Relaxed crystal structures

Rb3I2Br (Immm), relaxed in r2SCAN+rVV10:
{"group": "Immm", "cell": {"a": 5.045, "b": 7.172, "c": 15.184}, "sites": [["Rb", "2a", 0, 0, 0], ["Rb", "4i", 0, 0, 0.3448], ["I", "4j", 0.5, 0, 0.1703], ["Br", "2d", 0.5, 0, 0.5]]}

RbAuI2 (I4/mcm), relaxed in r2SCAN+rVV10:
{"group": "I4/mcm", "cell": {"a": 8.589, "c": 8.717}, "sites": [["Rb", "4a", 0, 0, 0.25], ["Au", "4d", 0, 0.5, 0], ["I", "8h", 0.2117, 0.7117, 0]]}

RbAuBr2 (I4/mcm), relaxed in r2SCAN+rVV10:
{"group": "I4/mcm", "cell": {"a": 8.085, "c": 8.075}, "sites": [["Rb", "4a", 0, 0, 0.25], ["Au", "4d", 0, 0.5, 0], ["Br", "8h", 0.2111, 0.7111, 0]]}

RbAuI2 (C2/c), relaxed in r2SCAN+rVV10:
{"group": "C2/c", "cell": {"a": 8.496, "b": 13.594, "c": 6.07, "beta": 108.37}, "sites": [["Rb", "4e", 0, 0.3602, 0.25], ["Au", "4a", 0, 0, 0], ["I", "8f", 0.2429, 0.1229, 0.1474]]}

CsRbI2 (P4/mmm), relaxed in r2SCAN+rVV10:
{"group": "P4/mmm", "cell": {"a": 4.447, "c": 8.934}, "sites": [["Rb", "1a", 0, 0, 0], ["Cs", "1b", 0, 0, 0.5], ["I", "2h", 0.5, 0.5, 0.2406]]}

RbAuI2 (C2/m), relaxed in r2SCAN+rVV10:
{"group": "C2/m", "cell": {"a": 6.868, "b": 6.372, "c": 7.58, "beta": 107.8}, "sites": [["Rb", "2c", 0, 0, 0.5], ["Au", "2a", 0, 0, 0], ["I", "4i", 0.3634, 0, 0.2302]]}

RbCuBr2 (I4/mcm), relaxed in r2SCAN+rVV10:
{"group": "I4/mcm", "cell": {"a": 7.83, "c": 8.286}, "sites": [["Rb", "4a", 0, 0, 0.25], ["Cu", "4d", 0, 0.5, 0], ["Br", "8h", 0.2025, 0.7025, 0]]}

RbAuBr2 (I4/mcm), relaxed in r2SCAN:
{"group": "I4/mcm", "cell": {"a": 8.159, "c": 8.452}, "sites": [["Rb", "4a", 0, 0, 0.25], ["Au", "4d", 0, 0.5, 0], ["Br", "8h", 0.2093, 0.7093, 0]]}

RbAuBr2 (I-42m), relaxed in r2SCAN+rVV10:
{"group": "I-42m", "cell": {"a": 8.048, "c": 8.134}, "sites": [["Rb", "4c", 0, 0.5, 0], ["Au", "4e", 0, 0, 0.1879], ["Br", "8i", 0.2121, 0.2121, 0.2229]]}

RbAuI2 (I-42m), relaxed in r2SCAN+rVV10:
{"group": "I-42m", "cell": {"a": 8.562, "c": 8.684}, "sites": [["Rb", "4c", 0, 0.5, 0], ["Au", "4e", 0, 0, 0.1721], ["I", "8i", 0.2113, 0.2113, 0.2205]]}
